Relaxed structures: R-3m YOF(0001) on P21/c LaVO4(001)

4 cells of YOF(0001) on 1 of LaVO4(001), with [10-10] along [100]; the film is strained by +2.3% and −4.2% in the plane and +1.2% along its normal. The learned potential PET-MAD placed the film on the substrate, for up to three pairs of terminations. DFT then relaxed up to 6 Å on each side of the interface, with the rest of the substrate held and the rest of the film rigid, and the same atoms of each slab alone.

The interface (24 F, 12 La, 72 O, 12 V and 24 Y atoms), relaxed in r2SCAN+rVV10:
144
Lattice="6.707 0 0 0 7.2579 0 0 0 51.84" pbc="T T F"
O 3.799 4.621 6.514
O 3.355 1.456 7.107
O 1.444 6.176 7.184
V 2.485 4.872 7.55
O 1.301 3.582 7.737
La 5.758 4.83 7.925
O 5.638 7.222 7.965
La 1.194 1.166 8.274
V 4.459 1.186 8.309
O 5.48 2.527 8.706
O 3.42 5.187 8.968
O 3.435 0.877 9.65
O 1.069 6.583 9.929
O 0.88 2.116 10.509
O 5.733 4.795 10.456
V 6.675 6.089 11.104
La 3.283 6.136 11.198
O 3.135 3.654 11.439
O 5.528 0.034 11.52
La 5.341 2.502 11.597
V 1.964 2.448 11.782
O 2.899 1.128 12.348
O 1.052 5.652 12.324
O 0.87 2.857 13.008
O 5.294 4.401 13.228
O 5.112 1.606 13.912
O 3.265 6.13 13.888
V 4.216 4.827 14.47
La 0.826 4.766 14.631
O 0.661 7.24 14.774
O 3.056 3.611 14.852
La 2.89 1.137 14.995
V 6.207 1.198 15.155
O 0.452 2.501 15.737
O 5.312 5.235 15.713
O 5.13 0.772 16.397
O 2.847 6.486 16.617
O 2.665 2.023 17.301
O 0.817 4.757 17.277
V 1.769 6.06 17.859
La 5.086 6.121 18.02
O 0.608 0.018 18.241
O 4.921 3.647 18.163
La 0.443 2.492 18.384
V 3.76 2.431 18.545
O 4.712 1.128 19.127
O 2.865 5.652 19.103
O 2.682 2.857 19.787
O 0.4 4.401 20.006
O 0.217 1.606 20.691
O 5.077 6.13 20.667
V 6.035 4.824 21.249
La 2.653 4.783 21.404
O 2.439 0.008 21.541
O 4.873 3.606 21.617
La 4.67 1.105 21.778
V 1.256 1.194 21.957
O 0.45 5.233 22.464
O 2.138 2.531 22.59
O 0.084 0.675 23.069
O 4.49 6.215 23.398
O 4.412 1.881 24.073
O 2.448 4.758 24.58
O 6.588 3.622 24.737
V 3.445 6.141 24.75
O 2.247 0.104 24.766
La 0.043 6.108 24.764
La 2.166 2.462 25.21
V 5.536 2.381 25.267
O 6.572 1.113 25.763
O 4.479 6.172 26.096
O 4.41 2.912 26.429
F 0.566 2.974 27.251
F 0.266 6.22 27.258
F 2.784 1.054 27.432
F 2.837 4.587 27.658
Y 4.056 6.4 28.495
Y 0.774 0.979 28.596
Y 4.019 2.809 28.659
Y 0.821 4.614 28.744
O 5.276 0.973 29.014
O 5.291 4.609 29.114
O 1.959 6.481 29.273
O 1.927 2.744 29.368
O 0.683 0.963 30.917
O 4.124 2.788 30.948
O 4.119 6.427 30.873
O 0.732 4.626 30.975
Y 5.247 0.965 31.474
Y 5.238 4.621 31.488
Y 1.907 6.444 31.506
Y 1.873 2.777 31.551
F 2.978 0.971 32.571
F 6.345 2.79 32.582
F 2.994 4.619 32.565
F 6.321 6.427 32.59
F 5.143 0.98 33.931
F 1.79 2.795 33.931
F 5.143 4.609 33.931
F 1.79 6.424 33.931
Y 2.91 0.98 35.002
Y 6.264 2.795 35.002
Y 2.91 4.609 35.002
Y 6.264 6.424 35.002
O 0.712 0.98 35.574
O 4.065 2.794 35.574
O 0.712 4.609 35.574
O 4.065 6.423 35.574
O 2.9 0.98 37.292
O 6.253 2.795 37.292
O 2.9 4.609 37.292
O 6.253 6.424 37.292
Y 0.7 0.98 37.865
Y 4.053 2.795 37.865
Y 0.7 4.609 37.865
Y 4.053 6.424 37.865
F 5.175 0.98 38.935
F 1.821 2.794 38.935
F 5.175 4.609 38.935
F 1.821 6.423 38.935
F 0.672 0.98 40.283
F 4.025 2.795 40.283
F 0.672 4.609 40.283
F 4.025 6.424 40.283
Y 5.113 0.98 41.366
Y 1.759 2.794 41.366
Y 5.113 4.609 41.366
Y 1.759 6.423 41.366
O 2.916 0.979 41.94
O 6.269 2.794 41.94
O 2.916 4.608 41.94
O 6.269 6.423 41.94
O 5.072 0.979 43.629
O 1.718 2.793 43.629
O 5.072 4.608 43.629
O 1.718 6.422 43.629
Y 2.887 0.98 44.211
Y 6.24 2.794 44.211
Y 2.887 4.608 44.211
Y 6.24 6.423 44.211
F 0.575 0.978 45.306
F 3.928 2.793 45.306
F 0.575 4.607 45.306
F 3.928 6.422 45.306

The strained slab of R-3m YOF(0001) alone (24 F, 24 O and 24 Y atoms), relaxed in r2SCAN+rVV10:
72
Lattice="6.707 0 0 0 7.2579 0 0 0 32" pbc="T T F"
F 3.087 0.982 7.141
F 6.441 2.797 7.142
F 3.086 4.611 7.142
F 6.441 6.426 7.141
Y 0.772 0.982 8.239
Y 4.125 2.797 8.238
Y 0.772 4.611 8.238
Y 4.125 6.426 8.239
O 5.293 0.982 8.817
O 1.94 2.797 8.817
O 5.293 4.611 8.817
O 1.94 6.426 8.817
O 0.742 0.983 10.503
O 4.096 2.797 10.503
O 0.743 4.612 10.502
O 4.096 6.426 10.503
Y 5.252 0.983 11.08
Y 1.899 2.797 11.079
Y 5.252 4.612 11.079
Y 1.899 6.426 11.08
F 2.99 0.983 12.152
F 6.343 2.798 12.152
F 2.99 4.612 12.152
F 6.343 6.426 12.152
F 5.148 0.982 13.51
F 1.795 2.796 13.51
F 5.148 4.611 13.51
F 1.795 6.425 13.51
Y 2.915 0.982 14.58
Y 6.269 2.796 14.58
Y 2.915 4.611 14.58
Y 6.269 6.425 14.58
O 0.717 0.981 15.152
O 4.071 2.796 15.152
O 0.717 4.61 15.152
O 4.071 6.425 15.152
O 2.905 0.982 16.871
O 6.258 2.796 16.871
O 2.905 4.611 16.871
O 6.258 6.425 16.871
Y 0.705 0.982 17.443
Y 4.058 2.797 17.443
Y 0.705 4.611 17.443
Y 4.058 6.426 17.443
F 5.18 0.981 18.513
F 1.827 2.796 18.513
F 5.18 4.61 18.513
F 1.827 6.425 18.513
F 0.677 0.982 19.861
F 4.031 2.796 19.861
F 0.677 4.611 19.861
F 4.031 6.425 19.861
Y 5.118 0.982 20.945
Y 1.764 2.796 20.945
Y 5.118 4.61 20.945
Y 1.764 6.425 20.945
O 2.921 0.981 21.519
O 6.274 2.795 21.519
O 2.921 4.61 21.519
O 6.274 6.424 21.519
O 5.077 0.981 23.207
O 1.724 2.795 23.207
O 5.077 4.61 23.207
O 1.724 6.424 23.207
Y 2.892 0.981 23.79
Y 6.245 2.796 23.79
Y 2.892 4.61 23.79
Y 6.245 6.425 23.79
F 0.58 0.98 24.885
F 3.934 2.795 24.885
F 0.58 4.609 24.885
F 3.934 6.424 24.885
